Relaxed structures: P42/mnm MgF2(100) on R-3m Sr2NI(10-14)

8 cells of MgF2(100) on 3 of Sr2NI(10-14), with [010] along [20-2-1]; the film is strained by −0.8% and −2.0% in the plane and +1.7% along its normal. The learned potential PET-MAD placed the film on the substrate, for up to three pairs of terminations. DFT then relaxed up to 6 Å on each side of the interface, with the rest of the substrate held and the rest of the film rigid, and the same atoms of each slab alone.

The interface (128 F, 21 I, 64 Mg, 21 N and 42 Sr atoms), relaxed in r2SCAN+rVV10:
276
Lattice="0 8.9908 0 -12.0082 0 0 0 0 51.84" pbc="T T F"
I -8.008 2.681 6.507
I -4.006 2.681 6.507
I -0.003 2.681 6.507
Sr -10.005 5.628 6.68
Sr -6.002 5.628 6.68
Sr -2 5.628 6.68
N -8.008 7.154 7.145
N -4.005 7.154 7.145
N -0.003 7.154 7.145
Sr -10.01 8.935 7.207
Sr -6.007 8.935 7.207
Sr -2.004 8.935 7.207
Sr -8.009 7.328 9.612
Sr -4.007 7.328 9.612
Sr -0.004 7.328 9.612
N -10.009 0.099 9.844
N -6.007 0.099 9.844
N -2.004 0.099 9.844
I -10.007 4.502 9.799
I -6.004 4.502 9.799
I -2.002 4.502 9.799
Sr -12.007 1.787 10.095
Sr -8.004 1.787 10.095
Sr -4.001 1.787 10.095
Sr -10.007 0.141 12.48
Sr -6.004 0.141 12.48
Sr -2.001 0.141 12.48
N -8.005 1.863 12.796
N -4.003 1.863 12.796
N 0 1.863 12.796
I -8.005 6.358 12.796
I -4.003 6.358 12.796
I 0 6.358 12.796
Sr -10.007 3.584 13.111
Sr -6.004 3.584 13.111
Sr -2.001 3.584 13.111
Sr -8.005 1.923 15.454
Sr -4.003 1.923 15.454
Sr 0 1.923 15.454
N -10.007 3.645 15.769
N -6.004 3.645 15.769
N -2.001 3.645 15.769
I -10.007 8.14 15.769
I -6.004 8.14 15.769
I -2.001 8.14 15.769
Sr -8.005 5.366 16.084
Sr -4.003 5.366 16.084
Sr 0 5.366 16.084
Sr -10.007 3.705 18.427
Sr -6.004 3.705 18.427
Sr -2.001 3.705 18.427
I -8.005 0.931 18.742
I -4.003 0.931 18.742
I 0 0.931 18.742
N -8.005 5.427 18.742
N -4.003 5.427 18.742
N 0 5.427 18.742
Sr -10.007 7.148 19.058
Sr -6.004 7.148 19.058
Sr -2.001 7.148 19.058
Sr -8.005 5.479 21.404
Sr -3.99 5.489 21.407
Sr -0.011 5.489 21.409
I -9.996 2.734 21.747
I -6.011 2.735 21.743
N -2 7.146 21.666
N -9.97 7.193 21.695
N -6.038 7.194 21.693
I -2 2.77 21.793
Sr -3.95 8.913 21.948
Sr -0.047 8.912 21.949
Sr -8.005 8.868 22.033
Sr -10.111 7.253 24.344
Sr -5.894 7.254 24.339
N -3.991 0.073 24.4
N -0.006 0.073 24.401
Sr -1.998 7.334 24.534
Sr -10.07 1.627 24.842
Sr -5.936 1.627 24.834
N -8.001 8.979 24.799
I -7.999 4.59 24.94
Sr -1.997 1.643 24.961
I -11.976 4.561 24.958
I -4.031 4.562 24.965
F -9.611 7.188 26.775
F -6.362 7.2 26.774
Mg -7.992 8.324 26.812
F -9.552 2.515 27.034
F -6.405 2.516 27.032
F -3.37 7.2 26.96
F -0.572 7.192 26.969
F -3.376 2.405 27.128
F -0.559 2.404 27.13
Mg -7.977 3.445 27.806
Mg -11.031 3.383 27.905
Mg -4.92 3.384 27.897
Mg -11 7.9 27.87
Mg -4.957 7.906 27.858
Mg -1.969 3.352 28.032
Mg -1.972 7.887 28.047
F -9.529 0.069 28.459
F -6.417 0.074 28.466
F -9.515 4.454 28.604
F -6.436 4.455 28.6
F -0.49 4.45 28.678
F -3.45 4.45 28.674
F -3.467 8.941 28.75
F -0.477 8.94 28.753
F -7.976 2.195 29.322
F -11.003 6.645 29.346
F -7.977 6.636 29.313
F -4.947 6.646 29.336
F -11.005 2.183 29.42
F -4.943 2.187 29.417
F -1.971 6.611 29.447
F -1.97 2.16 29.511
Mg -9.456 1.155 30.129
Mg -6.492 1.157 30.129
Mg -6.514 5.719 30.147
Mg -9.436 5.717 30.151
Mg -3.497 5.66 30.246
Mg -0.447 5.659 30.25
Mg -3.492 1.169 30.275
Mg -0.451 1.168 30.277
F -7.974 0.211 31.037
F -10.946 0.201 31.067
F -5.002 0.204 31.069
F -1.971 0.209 31.112
F -10.951 4.718 31.069
F -7.974 4.708 31.063
F -5 4.719 31.067
F -1.972 4.696 31.086
F -9.476 2.454 31.666
F -6.473 2.455 31.666
F -3.475 2.465 31.718
F -0.466 2.465 31.719
F -9.482 6.966 31.68
F -6.467 6.967 31.678
F -3.473 6.966 31.691
F -0.469 6.966 31.692
Mg -10.977 3.407 32.561
Mg -7.975 3.407 32.561
Mg -4.973 3.407 32.561
Mg -1.971 3.407 32.561
Mg -10.977 7.903 32.561
Mg -7.975 7.903 32.561
Mg -4.973 7.903 32.561
Mg -1.971 7.903 32.561
F -9.476 4.301 33.479
F -6.474 4.301 33.479
F -3.472 4.301 33.479
F -0.47 4.301 33.479
F -9.476 8.797 33.479
F -6.474 8.797 33.479
F -3.472 8.797 33.479
F -0.47 8.797 33.479
F -10.977 2.055 33.977
F -7.975 2.055 33.977
F -4.973 2.055 33.977
F -1.971 2.055 33.977
F -10.977 6.551 33.977
F -7.975 6.551 33.977
F -4.973 6.551 33.977
F -1.971 6.551 33.977
Mg -9.476 1.159 34.893
Mg -6.474 1.159 34.893
Mg -3.472 1.159 34.893
Mg -0.47 1.159 34.893
Mg -9.476 5.655 34.893
Mg -6.474 5.655 34.893
Mg -3.472 5.655 34.893
Mg -0.47 5.655 34.893
F -10.977 0.265 35.811
F -7.975 0.265 35.811
F -4.973 0.265 35.811
F -1.971 0.265 35.811
F -10.977 4.76 35.811
F -7.975 4.76 35.811
F -4.973 4.76 35.811
F -1.971 4.76 35.811
F -9.476 2.512 36.309
F -6.474 2.512 36.309
F -3.472 2.512 36.309
F -0.47 2.512 36.309
F -9.476 7.007 36.309
F -6.474 7.007 36.309
F -3.472 7.007 36.309
F -0.47 7.007 36.309
Mg -10.977 3.407 37.226
Mg -7.975 3.407 37.226
Mg -4.973 3.407 37.226
Mg -1.971 3.407 37.226
Mg -10.977 7.903 37.226
Mg -7.975 7.903 37.226
Mg -4.973 7.903 37.226
Mg -1.971 7.903 37.226
F -9.476 4.301 38.143
F -6.474 4.301 38.143
F -3.472 4.301 38.143
F -0.47 4.301 38.143
F -9.476 8.797 38.143
F -6.474 8.797 38.143
F -3.472 8.797 38.143
F -0.47 8.797 38.143
F -10.977 2.055 38.642
F -7.975 2.055 38.642
F -4.973 2.055 38.642
F -1.971 2.055 38.642
F -10.977 6.551 38.642
F -7.975 6.551 38.642
F -4.973 6.551 38.642
F -1.971 6.551 38.642
Mg -9.476 1.159 39.558
Mg -6.474 1.159 39.558
Mg -3.472 1.159 39.558
Mg -0.47 1.159 39.558
Mg -9.476 5.655 39.558
Mg -6.474 5.655 39.558
Mg -3.472 5.655 39.558
Mg -0.47 5.655 39.558
F -10.977 0.235 40.453
F -7.975 0.235 40.453
F -4.973 0.235 40.453
F -1.971 0.235 40.453
F -10.977 4.73 40.453
F -7.975 4.73 40.453
F -4.973 4.73 40.453
F -1.971 4.73 40.453
F -9.476 2.475 41.024
F -6.473 2.475 41.024
F -3.471 2.475 41.024
F -0.469 2.475 41.024
F -9.476 6.97 41.024
F -6.473 6.97 41.024
F -3.471 6.97 41.024
F -0.469 6.97 41.024
Mg -10.977 3.414 41.906
Mg -7.975 3.414 41.906
Mg -4.973 3.414 41.906
Mg -1.971 3.414 41.906
Mg -10.977 7.909 41.906
Mg -7.975 7.909 41.906
Mg -4.973 7.909 41.906
Mg -1.971 7.909 41.906
F -9.476 4.38 42.767
F -6.474 4.38 42.767
F -3.472 4.38 42.767
F -0.47 4.38 42.767
F -9.476 8.875 42.767
F -6.474 8.875 42.767
F -3.472 8.875 42.767
F -0.47 8.875 42.767
F -10.977 2.187 43.443
F -7.975 2.187 43.443
F -4.973 2.187 43.443
F -1.971 2.187 43.443
F -10.977 6.682 43.443
F -7.975 6.682 43.443
F -4.973 6.682 43.443
F -1.971 6.682 43.443
Mg -9.476 1.109 44.276
Mg -6.474 1.109 44.276
Mg -3.472 1.109 44.276
Mg -0.47 1.109 44.276
Mg -9.476 5.605 44.276
Mg -6.474 5.605 44.276
Mg -3.472 5.605 44.276
Mg -0.47 5.605 44.276
F -10.977 0.483 45.253
F -7.975 0.483 45.253
F -4.973 0.483 45.253
F -1.971 0.483 45.253
F -10.977 4.979 45.253
F -7.975 4.979 45.253
F -4.973 4.979 45.253
F -1.971 4.979 45.253

The strained slab of P42/mnm MgF2(100) alone (128 F and 64 Mg atoms), relaxed in r2SCAN+rVV10:
192
Lattice="0 8.9908 0 -12.0082 0 0 0 0 32" pbc="T T F"
F -9.473 2.701 6.828
F -6.471 2.702 6.827
F -3.469 2.702 6.828
F -0.467 2.701 6.828
F -9.473 7.197 6.827
F -6.471 7.196 6.828
F -3.469 7.198 6.827
F -0.467 7.197 6.827
Mg -10.974 3.348 7.781
Mg -7.972 3.348 7.781
Mg -4.97 3.348 7.781
Mg -1.968 3.348 7.781
Mg -10.974 7.843 7.781
Mg -7.972 7.843 7.781
Mg -4.97 7.843 7.781
Mg -1.968 7.843 7.781
F -9.473 4.427 8.613
F -6.471 4.427 8.614
F -3.469 4.427 8.613
F -0.467 4.427 8.613
F -9.473 8.922 8.613
F -6.471 8.923 8.613
F -3.469 8.923 8.613
F -0.467 8.923 8.613
F -10.974 2.126 9.293
F -7.972 2.126 9.292
F -4.97 2.126 9.292
F -1.968 2.126 9.293
F -10.974 6.622 9.292
F -7.972 6.622 9.293
F -4.97 6.622 9.292
F -1.968 6.622 9.292
Mg -9.473 1.159 10.145
Mg -6.471 1.159 10.145
Mg -3.469 1.159 10.145
Mg -0.467 1.159 10.145
Mg -9.473 5.655 10.145
Mg -6.471 5.655 10.145
Mg -3.469 5.655 10.145
Mg -0.467 5.655 10.145
F -10.974 0.22 11.032
F -7.972 0.219 11.032
F -4.97 0.219 11.032
F -1.968 0.22 11.032
F -10.974 4.715 11.032
F -7.972 4.715 11.032
F -4.97 4.715 11.032
F -1.968 4.715 11.032
F -9.473 2.471 11.608
F -6.471 2.471 11.608
F -3.469 2.471 11.608
F -0.467 2.471 11.609
F -9.473 6.966 11.608
F -6.471 6.966 11.609
F -3.469 6.966 11.608
F -0.467 6.966 11.608
Mg -10.974 3.398 12.501
Mg -7.972 3.398 12.501
Mg -4.97 3.398 12.501
Mg -1.968 3.398 12.501
Mg -10.974 7.893 12.501
Mg -7.972 7.893 12.501
Mg -4.97 7.893 12.501
Mg -1.968 7.893 12.501
F -9.473 4.292 13.418
F -6.471 4.292 13.418
F -3.469 4.292 13.418
F -0.467 4.292 13.418
F -9.473 8.787 13.418
F -6.471 8.787 13.418
F -3.469 8.787 13.418
F -0.467 8.787 13.418
F -10.974 2.046 13.917
F -7.972 2.046 13.917
F -4.97 2.046 13.917
F -1.968 2.046 13.917
F -10.974 6.541 13.917
F -7.972 6.541 13.917
F -4.97 6.541 13.917
F -1.968 6.541 13.917
Mg -9.473 1.15 14.833
Mg -6.471 1.15 14.833
Mg -3.469 1.15 14.833
Mg -0.467 1.15 14.833
Mg -9.473 5.646 14.833
Mg -6.471 5.646 14.833
Mg -3.469 5.646 14.833
Mg -0.467 5.646 14.833
F -10.974 0.256 15.751
F -7.972 0.256 15.751
F -4.97 0.256 15.751
F -1.968 0.256 15.751
F -10.974 4.751 15.751
F -7.972 4.751 15.751
F -4.97 4.751 15.751
F -1.968 4.751 15.751
F -9.473 2.502 16.249
F -6.471 2.502 16.249
F -3.469 2.502 16.249
F -0.467 2.502 16.249
F -9.473 6.998 16.249
F -6.471 6.998 16.249
F -3.469 6.998 16.249
F -0.467 6.998 16.249
Mg -10.974 3.398 17.166
Mg -7.972 3.398 17.166
Mg -4.97 3.398 17.166
Mg -1.968 3.398 17.166
Mg -10.974 7.893 17.166
Mg -7.972 7.893 17.166
Mg -4.97 7.893 17.166
Mg -1.968 7.893 17.166
F -9.473 4.292 18.083
F -6.471 4.292 18.083
F -3.469 4.292 18.083
F -0.467 4.292 18.083
F -9.473 8.787 18.083
F -6.471 8.787 18.083
F -3.469 8.787 18.083
F -0.467 8.787 18.083
F -10.974 2.046 18.582
F -7.972 2.046 18.582
F -4.97 2.046 18.582
F -1.968 2.046 18.582
F -10.974 6.541 18.582
F -7.972 6.541 18.582
F -4.97 6.541 18.582
F -1.968 6.541 18.582
Mg -9.473 1.15 19.498
Mg -6.471 1.15 19.498
Mg -3.469 1.15 19.498
Mg -0.467 1.15 19.498
Mg -9.473 5.646 19.498
Mg -6.471 5.646 19.498
Mg -3.469 5.646 19.498
Mg -0.467 5.646 19.498
F -10.974 0.225 20.393
F -7.971 0.225 20.393
F -4.97 0.225 20.393
F -1.968 0.225 20.393
F -10.974 4.721 20.393
F -7.971 4.721 20.393
F -4.97 4.721 20.393
F -1.968 4.721 20.393
F -9.473 2.465 20.964
F -6.47 2.465 20.964
F -3.468 2.465 20.964
F -0.466 2.465 20.964
F -9.473 6.961 20.964
F -6.47 6.961 20.964
F -3.468 6.961 20.964
F -0.466 6.961 20.964
Mg -10.974 3.404 21.845
Mg -7.972 3.404 21.845
Mg -4.97 3.404 21.845
Mg -1.968 3.404 21.845
Mg -10.974 7.899 21.845
Mg -7.972 7.899 21.845
Mg -4.97 7.899 21.845
Mg -1.968 7.899 21.845
F -9.473 4.371 22.707
F -6.471 4.371 22.707
F -3.469 4.371 22.707
F -0.467 4.371 22.707
F -9.473 8.866 22.707
F -6.471 8.866 22.707
F -3.469 8.866 22.707
F -0.467 8.866 22.707
F -10.974 2.177 23.383
F -7.972 2.177 23.383
F -4.97 2.177 23.383
F -1.968 2.177 23.383
F -10.974 6.673 23.383
F -7.972 6.673 23.383
F -4.97 6.673 23.383
F -1.968 6.673 23.383
Mg -9.473 1.1 24.216
Mg -6.471 1.1 24.216
Mg -3.469 1.1 24.216
Mg -0.467 1.1 24.216
Mg -9.473 5.595 24.216
Mg -6.471 5.595 24.216
Mg -3.469 5.595 24.216
Mg -0.467 5.595 24.216
F -10.974 0.474 25.193
F -7.972 0.474 25.193
F -4.97 0.474 25.193
F -1.968 0.474 25.193
F -10.974 4.969 25.193
F -7.972 4.969 25.193
F -4.97 4.969 25.193
F -1.968 4.969 25.193
